Relaxed point defects in In2SnCdN4 (Pmc21)

Each is one defect in a periodic cell, named by the atoms that it adds and removes. Nearby atoms may have rearranged, and its site needn't be the most stable one. Unless it was free, the lattice is the bulk crystal's, which may come from another functional.

Sn in place of one In atom (Cd16In31N64Sn17, charge +1), relaxed in r2SCAN+rVV10:
128
Lattice="-7.1101 0 11.4686 -7.1101 0 -11.4686 -7.1101 -12.1359 0" pbc="T T T"
N -14.16 -11.3 -9.381
N -12.331 -8.119 -9.306
N -9.005 -2.049 -9.305
N -10.665 -5.022 -9.215
Sn -10.679 -9.106 -8.587
In -12.441 -6.08 -8.602
Sn -10.667 -3.055 -8.593
In -8.906 -0.028 -8.594
N -12.566 -12.102 -6.521
N -10.664 -9.165 -6.528
N -10.664 -3.088 -6.527
N -15.878 -12.093 -6.449
N -12.561 -6.031 -6.449
N -8.77 -6.035 -6.449
N -14.223 -9.008 -6.327
N -7.107 -2.942 -6.331
In -16.006 -10.065 -5.719
In -12.442 -10.057 -5.726
Sn -14.223 -7.024 -5.73
Cd -10.667 -7.031 -5.74
In -12.441 -4.002 -5.725
In -8.894 -4.009 -5.725
Cd -10.669 -0.967 -5.738
Sn -7.125 -0.972 -5.736
N -14.22 -6.945 -3.667
N -7.109 -6.943 -3.659
N -7.093 -0.865 -3.681
N -16.117 -10.088 -3.569
N -12.319 -10.096 -3.584
N -9.005 -10.087 -3.566
N -12.321 -4.018 -3.571
N -9.005 -4.017 -3.571
N -5.21 -4.017 -3.571
N -10.665 -7.119 -3.484
N -10.656 -1.051 -3.478
N -3.551 -1.046 -3.478
In -19.537 -12.119 -2.873
In -15.997 -12.117 -2.87
In -12.428 -12.116 -2.853
In -8.89 -12.115 -2.858
Cd -14.217 -9.074 -2.871
Sn -10.665 -9.084 -2.865
Cd -7.109 -9.071 -2.858
In -12.434 -6.05 -2.871
In -8.897 -6.05 -2.867
In -5.323 -6.048 -2.865
Sn -10.663 -3.019 -2.861
Cd -7.106 -3.005 -2.871
Sn -3.552 -3.018 -2.86
N -17.775 -9.053 -0.786
N -10.669 -9.05 -0.799
N -10.665 -2.979 -0.788
N -3.553 -2.977 -0.795
N -15.882 -6.106 -0.71
N -12.559 -6.108 -0.716
N -8.773 -6.106 -0.712
N -5.451 -6.105 -0.712
N -12.548 -0.04 -0.711
N -8.767 -0.04 -0.711
N -5.449 -0.04 -0.706
N -1.654 -0.038 -0.695
N -14.218 -9.201 -0.592
N -7.111 -9.202 -0.566
N -14.215 -3.132 -0.574
N -7.108 -3.132 -0.593
Cd -17.764 -11.172 -0.021
Sn -14.218 -11.175 0.007
Cd -10.666 -11.167 -0.006
Sn -7.097 -11.18 -0.008
In -15.996 -8.135 0.003
In -12.44 -8.134 0.005
In -8.898 -8.132 0.006
In -5.328 -8.128 0.007
Sn -14.218 -5.116 0.005
Cd -10.668 -5.106 -0.01
Sn -7.112 -5.11 0.004
Cd -3.556 -5.102 -0.006
In -12.439 -2.067 -0.007
In -8.885 -2.07 0.004
In -5.328 -2.07 0.011
In -1.782 -2.072 0.011
N -14.229 -11.26 2.072
N -14.221 -5.196 2.07
N -7.117 -5.191 2.068
N -16.125 -8.138 2.159
N -12.323 -8.117 2.16
N -9.012 -8.117 2.162
N -12.314 -1.983 2.186
N -9.011 -2.045 2.158
N -5.209 -2.047 2.164
N -17.837 -11.117 2.283
N -10.655 -11.083 2.254
N -10.682 -5.002 2.252
Cd -14.216 -9.129 2.875
Sn -10.669 -9.116 2.88
Cd -7.121 -9.11 2.869
In -16.009 -6.096 2.867
In -12.439 -6.092 2.874
In -8.903 -6.08 2.865
Cd -14.234 -3.08 2.867
Cd -7.106 -3.063 2.868
Sn -10.65 -3.049 2.889
Sn -12.435 -0.022 2.868
In -8.886 -0.028 2.876
In -5.323 -0.018 2.871
N -10.668 -9.157 4.944
N -10.668 -3.081 4.948
N -15.882 -12.094 5.023
N -12.561 -12.095 5.024
N -12.559 -6.032 5.025
N -8.775 -6.03 5.018
N -14.219 -9.003 5.148
N -7.113 -2.935 5.145
Sn -14.22 -7.027 5.747
Cd -10.666 -7.035 5.736
In -12.439 -4.009 5.748
In -8.887 -4.005 5.749
Cd -10.652 -0.967 5.745
Sn -7.109 -0.959 5.744
In -15.993 -10.067 5.751
In -12.442 -10.068 5.751
N -7.108 -0.874 7.809
N -12.323 -10.086 7.906
N -9.005 -4.02 7.9
N -10.664 -7.12 7.995
Sn -10.664 -9.086 8.612
In -8.895 -6.052 8.603
Cd -7.107 -3.008 8.605

In in place of one N atom (Cd16In33N63Sn16, charge +2), loosely relaxed in r2SCAN+rVV10:
128
Lattice="-7.1101 0 11.4686 -7.1101 0 -11.4686 -7.1101 -12.1359 0" pbc="T T T"
N -14.224 -11.385 -9.473
N -12.259 -8.068 -9.325
N -8.995 -2.063 -9.334
N -10.634 -5.017 -9.23
In -12.393 -6.049 -8.59
Sn -10.64 -3.059 -8.61
N -10.644 -9.113 -6.524
N -10.621 -3.114 -6.549
N -8.815 -0.143 -6.486
N -12.606 -11.99 -6.429
N -8.711 -5.994 -6.448
N -12.399 -5.932 -6.445
N -7.064 -2.927 -6.327
In -12.41 -9.966 -5.688
Cd -10.553 -7.005 -5.707
In -8.848 -3.983 -5.715
In -12.396 -3.936 -5.696
Cd -10.759 -1.078 -5.731
Sn -7.089 -0.971 -5.706
Sn -13.862 -7.027 -5.558
In -16.416 -10.523 -5.519
N -7.107 -0.866 -3.652
N -12.313 -10.079 -3.551
N -7.082 -6.954 -3.643
N -8.981 -4.016 -3.563
N -5.199 -4.019 -3.582
N -16.138 -10.135 -3.496
N -9 -10.08 -3.543
N -14.152 -6.909 -3.543
N -12.296 -3.996 -3.549
N -3.565 -1.053 -3.507
N -10.634 -1.048 -3.483
N -10.631 -7.106 -3.449
In -12.428 -12.118 -2.863
In -8.908 -12.132 -2.898
Cd -14.216 -9.086 -2.854
Cd -7.083 -3.007 -2.86
In -12.423 -0.007 -2.893
Sn -10.654 -9.072 -2.835
Cd -7.111 -9.071 -2.823
In -15.98 -6.041 -2.828
In -12.352 -5.999 -2.783
In -8.857 -6.038 -2.847
Sn -10.63 -3.013 -2.84
In -8.871 -0.048 -2.759
N -17.749 -9.061 -0.775
N -10.668 -9.047 -0.759
N -10.637 -2.975 -0.777
N -3.545 -2.982 -0.821
N -1.68 -0.068 -0.751
N -15.857 -6.106 -0.69
N -12.531 -6.084 -0.66
N -8.747 -6.101 -0.679
N -5.421 -6.08 -0.721
N -12.526 -0.067 -0.748
N -5.453 -0.044 -0.716
N -14.227 -9.215 -0.597
N -14.199 -3.131 -0.593
N -7.094 -3.126 -0.587
N -8.768 -0.05 -0.639
N -7.091 -9.212 -0.477
Sn -7.105 -11.263 -0.081
Cd -17.782 -11.179 0.016
Sn -14.205 -11.181 0.028
Cd -10.666 -11.198 -0.038
In -15.979 -8.128 0.022
In -12.469 -8.125 -0.022
In -8.904 -8.119 -0.002
In -5.265 -8.085 -0.039
Sn -14.207 -5.097 0.024
Cd -10.642 -5.084 0.01
Sn -7.075 -5.094 0.001
Cd -3.524 -5.086 -0.007
In -12.42 -2.08 0.017
In -5.308 -2.069 0.001
In -1.773 -2.092 -0.011
In -8.867 -2.084 0.051
N -14.215 -11.256 2.089
N -12.398 -8.087 2.129
N -14.207 -5.171 2.081
N -7.064 -5.182 2.065
N -10.691 -11.135 2.23
N -16.11 -8.095 2.163
N -5.193 -2.066 2.156
N -12.306 -2.039 2.176
N -8.986 -2.048 2.195
N -17.784 -11.071 2.268
Cd -6.944 -9.247 2.28
N -9.073 -8.105 2.259
N -10.676 -4.991 2.27
Sn -10.841 -9.189 2.781
In -8.88 -5.945 2.811
In -1.803 -0.048 2.833
Sn -17.738 -9.108 2.884
Cd -14.259 -9.135 2.882
In -15.982 -6.07 2.874
In -12.44 -6.069 2.871
Cd -14.213 -3.048 2.866
Sn -10.655 -3.025 2.894
Cd -7.081 -3.046 2.877
In -5.352 -0.059 2.88
In -12.421 -0.023 2.886
In -8.899 -0.007 2.871
In -8.477 -8.482 4.398
N -10.723 -9.161 4.903
N -15.903 -12.089 5.027
N -12.584 -12.1 5.037
N -8.618 -6.217 5.026
N -12.536 -6.032 5.023
N -10.624 -3.109 4.958
N -14.267 -8.98 5.145
N -7.105 -2.962 5.153
In -8.859 -4.065 5.743
In -12.42 -4.001 5.741
Cd -10.692 -0.953 5.715
Sn -7.15 -0.976 5.739
In -16.015 -10.069 5.771
In -12.556 -10.065 5.761
Sn -14.203 -7.015 5.758
Cd -10.716 -6.988 5.82
N -7.112 -0.881 7.796
N -12.322 -10.091 7.904
N -8.993 -4.04 7.879
N -10.635 -7.12 8.032
Sn -10.683 -9.083 8.644
In -12.417 -6.03 8.603
Sn -10.651 -3.019 8.584
Cd -7.102 -3.008 8.605

In in place of one N atom (Cd16In33N63Sn16, charge +4), loosely relaxed in r2SCAN+rVV10:
128
Lattice="-7.1101 0 11.4686 -7.1101 0 -11.4686 -7.1101 -12.1359 0" pbc="T T T"
N -14.221 -11.284 -9.407
N -12.353 -8.119 -9.328
N -9 -2.073 -9.322
N -10.665 -5.039 -9.231
Cd -14.24 -9.168 -8.617
In -12.425 -6.086 -8.618
N -10.667 -3.14 -6.551
N -15.875 -12.116 -6.464
N -12.526 -12.085 -6.468
N -12.406 -6.142 -6.396
N -8.925 -6.146 -6.395
N -6.977 -2.884 -6.418
N -14.229 -9.008 -6.337
In -10.664 -7.712 -6.011
In -12.622 -3.854 -5.881
In -8.713 -3.854 -5.88
Cd -10.666 -0.974 -5.76
In -16.032 -10.09 -5.733
Sn -14.208 -7.042 -5.713
Sn -7.094 -0.935 -5.739
In -12.602 -10.156 -5.637
Cd -10.666 -5.349 -4.878
N -14.246 -6.996 -3.66
N -7.083 -6.997 -3.66
N -12.271 -4.112 -3.668
N -9.057 -4.112 -3.668
N -7.114 -0.923 -3.68
N -16.121 -10.116 -3.585
N -10.663 -7.224 -3.596
N -5.215 -4.048 -3.582
N -12.331 -10.133 -3.542
N -9.003 -10.138 -3.542
N -10.664 -1.067 -3.507
N -3.555 -1.087 -3.489
Sn -17.776 -9.114 -2.868
Cd -14.218 -3.056 -2.88
Cd -7.111 -3.053 -2.88
Sn -10.663 -3.002 -2.856
In -8.891 -0.003 -2.881
Sn -10.665 -9.169 -2.818
Cd -14.252 -9.118 -2.843
In -12.53 -6.144 -2.776
In -8.798 -6.142 -2.777
In -5.326 -0.058 -2.848
N -17.775 -9.073 -0.789
N -10.666 -9.064 -0.784
N -10.664 -3.022 -0.812
N -3.555 -3.011 -0.799
N -15.878 -6.126 -0.721
N -12.555 -6.143 -0.669
N -8.776 -6.143 -0.67
N -5.453 -6.126 -0.721
N -12.558 -0.062 -0.728
N -8.774 -0.062 -0.728
N -5.45 -0.066 -0.712
N -1.662 -0.067 -0.711
N -14.21 -9.232 -0.587
N -7.122 -9.233 -0.587
N -14.207 -3.167 -0.612
N -7.123 -3.166 -0.613
Cd -17.776 -11.211 -0.053
Sn -14.223 -11.211 0.001
Cd -10.666 -11.212 0.001
Sn -7.11 -11.212 0
In -15.981 -8.151 -0.045
In -12.443 -8.179 0.043
In -8.888 -8.179 0.043
In -5.351 -8.153 -0.046
Sn -14.231 -5.132 0.016
Cd -10.666 -5.123 0.015
Sn -7.101 -5.131 0.015
Cd -3.556 -5.13 -0.023
In -12.435 -2.087 -0.018
In -8.894 -2.086 -0.016
In -5.333 -2.099 -0.012
In -1.777 -2.1 -0.011
N -14.222 -11.284 2.062
N -16.086 -8.123 2.143
N -14.226 -5.22 2.083
N -7.106 -5.219 2.082
N -12.298 -2.053 2.126
N -9.033 -2.053 2.127
N -5.22 -2.074 2.145
N -10.666 -11.109 2.249
N -12.322 -8.141 2.178
N -9.009 -8.14 2.178
N -17.776 -11.102 2.271
N -10.666 -5.043 2.265
Sn -17.777 -9.124 2.643
Cd -14.187 -3.059 2.768
Cd -7.144 -3.059 2.768
Sn -3.556 -3.066 2.822
In -12.451 -0.047 2.842
In -8.883 -0.047 2.843
In -5.323 -0.042 2.846
In -1.789 -0.042 2.846
Cd -14.201 -9.17 2.854
Sn -10.666 -9.147 2.871
In -16.016 -6.087 2.85
In -12.432 -6.113 2.865
In -8.899 -6.113 2.866
Sn -10.666 -3.071 2.855
N -10.666 -9.158 4.931
N -10.667 -3.09 4.918
N -15.916 -12.087 5.001
N -12.567 -12.116 5.006
N -12.6 -6.042 5.018
N -8.732 -6.043 5.019
N -7.248 -2.884 5.05
N -14.214 -9.009 5.133
In -12.409 -10.091 5.736
Cd -10.667 -7.047 5.721
In -12.392 -4.029 5.743
In -8.943 -4.03 5.742
Cd -10.667 -1.001 5.738
Sn -7.129 -0.936 5.73
In -15.84 -10.16 5.833
Sn -14.231 -7.043 5.756
N -7.104 -0.926 7.788
N -12.32 -10.117 7.884
N -9.006 -4.048 7.886
N -10.664 -7.151 7.975
Cd -14.19 -9.119 8.625
In -12.411 -6.073 8.597
In -8.918 -6.072 8.597
Sn -10.665 -3.051 8.609
In -8.892 -0.061 8.621
In -5.328 -0.004 8.589

In in place of one N atom (Cd16In33N63Sn16, charge -2), loosely relaxed in r2SCAN+rVV10:
128
Lattice="-7.1101 0 11.4686 -7.1101 0 -11.4686 -7.1101 -12.1359 0" pbc="T T T"
N -14.411 -11.248 -9.397
N -12.377 -7.963 -9.303
N -9.017 -2.048 -9.293
N -10.664 -4.984 -9.214
Cd -14.183 -9.128 -8.617
Sn -10.664 -8.892 -8.609
In -8.884 -5.998 -8.568
Sn -10.665 -3.043 -8.571
Cd -7.205 -3.163 -8.54
In -5.714 -0.262 -8.541
N -10.664 -9.118 -6.522
N -10.664 -3.084 -6.502
N -15.899 -12.102 -6.404
N -12.607 -12.128 -6.406
N -12.552 -6.009 -6.416
N -8.776 -6.008 -6.416
N -14.214 -8.995 -6.333
N -7.133 -2.948 -6.28
In -12.437 -10.07 -5.758
In -15.991 -10.052 -5.743
Sn -14.212 -7.021 -5.726
Cd -10.665 -7.014 -5.708
In -12.422 -4.001 -5.669
In -8.907 -4 -5.667
Cd -10.666 -0.982 -5.686
Sn -7.144 -0.983 -5.677
N -14.216 -6.931 -3.662
N -7.111 -6.932 -3.662
N -16.116 -10.064 -3.582
N -12.322 -10.077 -3.594
N -9.006 -10.078 -3.592
N -5.211 -3.998 -3.575
N -7.091 -0.888 -3.631
N -10.663 -7.106 -3.458
N -12.314 -4.004 -3.523
N -9.013 -4.004 -3.523
N -3.554 -1.042 -3.51
N -10.662 -1.032 -3.427
In -15.964 -12.109 -2.918
In -12.413 -12.103 -2.877
In -8.913 -12.105 -2.878
Cd -14.21 -9.061 -2.863
Sn -10.664 -9.081 -2.87
Cd -7.118 -9.061 -2.863
In -5.331 -6.024 -2.874
Sn -3.554 -3.001 -2.864
In -12.433 -6.046 -2.848
In -8.894 -6.046 -2.847
Cd -14.227 -3.018 -2.833
Sn -10.663 -3.005 -2.802
Cd -7.101 -3.014 -2.835
N -17.775 -8.986 -0.849
N -10.664 -9.044 -0.8
N -3.555 -2.968 -0.796
Cd -17.782 -11.177 -0.655
N -15.885 -6.091 -0.73
N -12.56 -6.101 -0.701
N -8.769 -6.101 -0.7
N -5.445 -6.09 -0.73
N -10.664 -2.959 -0.742
N -12.616 -0.063 -0.746
N -8.723 -0.056 -0.738
N -5.44 -0.038 -0.732
N -1.672 -0.039 -0.733
N -14.227 -9.198 -0.584
N -7.101 -9.199 -0.583
N -14.232 -3.125 -0.576
N -7.097 -3.123 -0.578
Sn -14.186 -11.171 0.023
Cd -10.665 -11.164 -0.006
Sn -7.144 -11.172 0.021
In -15.992 -8.106 0.021
In -12.439 -8.131 0.013
In -8.89 -8.131 0.014
In -5.337 -8.106 0.023
Sn -14.225 -5.105 0.006
Cd -10.665 -5.101 0.018
Sn -7.104 -5.103 0.006
Cd -3.555 -5.092 -0.003
In -5.323 -2.057 0.017
In -1.786 -2.057 0.017
In -12.454 -2.08 0.056
In -8.875 -2.078 0.059
In -17.78 -11.348 1.996
N -14.029 -11.245 2.073
N -14.209 -5.213 2.055
N -7.121 -5.21 2.056
N -10.666 -11.055 2.242
N -12.33 -8.123 2.162
N -8.996 -8.124 2.163
N -16.061 -7.964 2.163
N -12.425 -2.272 2.192
N -8.904 -2.261 2.194
N -5.2 -2.048 2.175
N -10.663 -5.056 2.27
Cd -14.253 -9.125 2.852
Sn -10.664 -9.099 2.868
In -12.439 -6.094 2.86
In -8.889 -6.095 2.862
In -5.337 -5.997 2.901
Cd -7.017 -3.158 2.928
Sn -10.662 -3.086 2.879
In -8.515 -0.246 2.935
In -5.226 -0.034 2.914
In -1.886 -0.034 2.913
N -10.665 -9.149 4.939
N -10.664 -3.096 4.945
N -12.574 -6.021 5.016
N -8.755 -6.023 5.017
N -15.829 -12.127 5.071
N -12.542 -12.104 5.066
N -14.226 -8.994 5.135
N -7.087 -2.951 5.188
In -16.003 -10.069 5.712
In -12.451 -10.053 5.725
Sn -14.226 -7.02 5.742
Cd -10.666 -7.007 5.685
In -12.44 -3.997 5.743
In -8.89 -4 5.744
Cd -10.664 -0.965 5.688
Sn -7.076 -0.987 5.794
N -7.128 -0.896 7.839
N -12.323 -10.066 7.886
N -10.664 -7.061 7.944
N -9.008 -3.999 7.894
In -12.476 -12.113 8.546
Sn -10.665 -9.017 8.531
In -8.887 -6.025 8.594

In in place of one N atom (Cd16In33N63Sn16, charge -4), loosely relaxed in r2SCAN+rVV10:
128
Lattice="-7.1101 0 11.4686 -7.1101 0 -11.4686 -7.1101 -12.1359 0" pbc="T T T"
N -14.22 -11.44 -9.551
N -12.179 -8.009 -9.455
N -9.016 -2.05 -9.299
N -10.672 -5.015 -9.189
Sn -10.676 -9.105 -8.586
In -8.908 -6.103 -8.596
Sn -10.661 -3.051 -8.578
In -8.87 -0.006 -8.572
In -5.348 -0.007 -8.575
In -12.449 -6.094 -8.545
In -14.227 -9.166 -6.861
N -10.53 -9.151 -6.524
N -10.658 -3.095 -6.523
N -8.788 -6.037 -6.436
N -12.525 -5.885 -6.405
N -8.843 -0.156 -6.429
N -5.381 -0.154 -6.433
N -7.111 -2.971 -6.312
In -16.224 -10.244 -5.66
In -12.221 -10.241 -5.669
Cd -10.72 -7.044 -5.745
Sn -14.221 -6.878 -5.672
In -8.895 -4.003 -5.736
In -12.427 -3.925 -5.672
Cd -10.726 -1.024 -5.706
Sn -7.111 -0.99 -5.705
N -7.109 -6.938 -3.675
N -8.978 -10.069 -3.551
N -14.219 -6.848 -3.582
N -9.006 -4 -3.581
N -5.213 -3.998 -3.581
N -7.109 -0.894 -3.633
N -16.171 -10.15 -3.507
N -12.275 -10.145 -3.513
N -10.668 -7.111 -3.467
N -12.319 -3.984 -3.517
N -10.65 -1.062 -3.458
N -3.569 -1.06 -3.46
Cd -14.223 -9.072 -2.999
In -8.917 -12.118 -2.903
Sn -10.662 -9.085 -2.863
In -8.896 -6.029 -2.912
Cd -7.111 -9.041 -2.816
In -12.419 -6.023 -2.82
Sn -10.649 -3.016 -2.822
Cd -7.109 -3.016 -2.844
Sn -3.571 -3.013 -2.822
In -8.886 -0.016 -2.808
In -5.334 -0.012 -2.811
N -17.74 -9.063 -0.81
N -10.7 -9.064 -0.811
N -8.765 -6.049 -0.77
N -5.453 -6.046 -0.77
N -10.645 -2.982 -0.76
N -3.574 -2.979 -0.76
N -12.519 -0.071 -0.77
N -1.701 -0.07 -0.77
N -14.22 -9.209 -0.652
N -15.893 -6.094 -0.666
N -12.547 -6.096 -0.666
N -8.771 -0.05 -0.659
N -5.45 -0.048 -0.661
N -14.219 -3.128 -0.555
N -7.109 -3.125 -0.567
N -7.11 -9.197 -0.487
Sn -7.11 -11.273 -0.109
In -8.978 -8.061 -0.099
In -5.243 -8.06 -0.103
Cd -17.786 -11.164 0.014
Sn -14.221 -11.165 0.019
Cd -10.655 -11.165 0.015
In -15.978 -8.141 0.012
In -12.461 -8.143 0.012
Sn -14.219 -5.108 0.039
Cd -10.651 -5.101 0.039
Sn -7.109 -5.103 0.016
Cd -3.567 -5.098 0.038
In -12.428 -2.073 0.031
In -1.79 -2.073 0.031
In -8.881 -2.071 0.059
In -5.339 -2.069 0.059
N -9.144 -8.013 2.017
N -14.219 -11.267 2.085
Cd -7.105 -9.107 2.07
N -14.219 -5.197 2.1
N -7.109 -5.191 2.075
N -16.095 -8.135 2.16
N -12.34 -8.136 2.161
N -12.311 -2.051 2.169
N -8.999 -2.045 2.207
N -5.219 -2.045 2.207
N -17.788 -11.083 2.267
N -10.65 -11.084 2.267
N -10.655 -5.015 2.281
Cd -14.219 -9.131 2.874
Sn -10.65 -9.107 2.885
In -12.42 -6.104 2.872
In -8.878 -6.094 2.925
Cd -14.219 -3.05 2.879
Sn -10.667 -3.052 2.891
Cd -7.109 -3.079 2.906
In -8.908 -0.002 2.882
In -5.312 -0.002 2.883
N -10.804 -9.154 4.946
N -10.674 -3.094 4.945
N -15.874 -12.085 5.039
N -12.568 -12.086 5.039
N -12.541 -6.037 5.032
N -14.222 -8.972 5.133
N -8.807 -5.885 5.066
N -7.112 -2.906 5.174
Sn -14.22 -7.009 5.726
Cd -10.613 -7.047 5.725
In -12.438 -4.003 5.732
Sn -7.112 -0.943 5.746
In -15.933 -10.056 5.763
In -12.512 -10.057 5.764
In -8.906 -3.925 5.798
Cd -10.609 -1.023 5.761
N -7.11 -0.862 7.806
N -12.355 -10.07 7.919
N -10.66 -7.111 8.001
N -9.012 -3.984 7.951
In -12.413 -12.12 8.566
Sn -10.672 -9.085 8.607
In -12.432 -6.027 8.556
In -8.909 -6.023 8.648
Cd -7.11 -2.982 8.643

In in place of one Cd atom (Cd15In33N64Sn16, charge +1), relaxed in r2SCAN+rVV10:
128
Lattice="-7.1101 0 11.4686 -7.1101 0 -11.4686 -7.1101 -12.1359 0" pbc="T T T"
N -14.217 -11.174 -9.358
N -12.393 -8.16 -9.278
N -8.999 -2.047 -9.309
N -10.664 -5.024 -9.22
In -14.221 -9.126 -8.617
In -12.431 -6.075 -8.603
Sn -10.662 -3.052 -8.599
In -8.904 -0.03 -8.594
N -10.668 -9.157 -6.525
N -12.555 -6.036 -6.455
N -10.662 -3.09 -6.533
N -15.876 -12.098 -6.448
N -12.562 -12.099 -6.447
N -14.219 -9.012 -6.427
N -8.768 -6.03 -6.445
N -7.11 -2.938 -6.324
In -16.009 -10.08 -5.721
In -12.431 -10.081 -5.72
Sn -14.219 -7.022 -5.745
Cd -10.658 -7.031 -5.735
In -12.438 -4 -5.729
In -8.89 -4.003 -5.722
Cd -10.668 -0.969 -5.736
Sn -7.11 -0.965 -5.724
N -14.218 -6.962 -3.688
N -7.108 -6.943 -3.657
N -7.108 -0.872 -3.664
N -16.111 -10.083 -3.578
N -12.325 -10.083 -3.577
N -9.005 -10.087 -3.565
N -12.321 -4.023 -3.578
N -9.007 -4.018 -3.57
N -5.21 -4.017 -3.571
N -10.663 -7.119 -3.479
N -10.665 -1.048 -3.477
N -3.55 -1.048 -3.477
In -19.544 -12.119 -2.86
In -16.004 -12.119 -2.867
In -12.433 -12.119 -2.866
In -8.893 -12.118 -2.86
Cd -14.218 -9.078 -2.854
Sn -10.664 -9.084 -2.86
Cd -7.108 -9.072 -2.861
In -12.436 -6.053 -2.876
In -8.896 -6.047 -2.866
In -5.321 -6.045 -2.866
Sn -10.666 -3.018 -2.863
Cd -7.109 -3.005 -2.867
Sn -3.551 -3.018 -2.863
N -17.775 -9.05 -0.789
N -10.663 -9.05 -0.789
N -10.665 -2.979 -0.796
N -3.552 -2.979 -0.796
N -15.877 -6.11 -0.722
N -12.562 -6.11 -0.723
N -8.772 -6.106 -0.706
N -5.446 -6.107 -0.707
N -12.564 -0.035 -0.697
N -8.769 -0.038 -0.714
N -5.45 -0.037 -0.714
N -1.655 -0.035 -0.696
N -14.219 -9.2 -0.582
N -7.109 -9.194 -0.563
N -14.219 -3.135 -0.592
N -7.108 -3.132 -0.588
Cd -17.769 -11.175 -0.006
Sn -14.219 -11.179 0.008
Cd -10.67 -11.174 -0.006
Sn -7.109 -11.172 0.007
In -15.998 -8.132 0.005
In -12.44 -8.133 0.005
In -8.895 -8.128 -0.005
In -5.323 -8.13 -0.005
Sn -14.219 -5.113 0.001
Cd -10.673 -5.1 -0.014
Sn -7.108 -5.107 0.004
Cd -3.546 -5.1 -0.013
In -12.44 -2.072 0.004
In -8.89 -2.067 0.004
In -5.327 -2.066 0.005
In -1.777 -2.073 0.004
N -14.22 -11.255 2.072
N -14.219 -5.203 2.065
N -7.108 -5.201 2.068
N -8.938 -8.156 2.19
N -16.141 -8.114 2.16
N -12.296 -8.114 2.159
N -10.665 -5.023 2.249
N -9.01 -2.05 2.158
N -12.329 -2.047 2.159
N -5.207 -2.049 2.159
N -17.779 -11.089 2.254
N -10.659 -11.089 2.254
Sn -17.774 -9.13 2.882
Cd -14.219 -9.123 2.863
Sn -10.664 -9.131 2.882
In -16.002 -6.085 2.874
In -12.436 -6.085 2.873
In -8.897 -6.07 2.866
Cd -14.219 -3.075 2.87
Sn -10.666 -3.051 2.871
Cd -7.109 -3.059 2.864
In -12.423 -0.031 2.876
In -8.891 -0.023 2.869
In -5.327 -0.021 2.87
N -10.661 -9.156 4.944
N -10.667 -3.09 4.936
N -15.881 -12.097 5.023
N -12.559 -12.097 5.023
N -12.56 -6.029 5.024
N -8.773 -6.035 5.015
N -14.22 -9.001 5.141
N -7.11 -2.937 5.142
In -15.994 -10.071 5.749
In -12.445 -10.071 5.748
Sn -14.219 -7.026 5.746
Cd -10.671 -7.031 5.733
In -12.44 -4.001 5.746
In -8.892 -4 5.74
Cd -10.661 -0.969 5.733
Sn -7.111 -0.959 5.744
N -7.108 -0.874 7.809
N -12.322 -10.087 7.904
N -9.006 -4.024 7.891
N -10.664 -7.119 7.99
Sn -10.663 -9.084 8.608
In -8.891 -6.055 8.593
Cd -7.109 -3.009 8.597
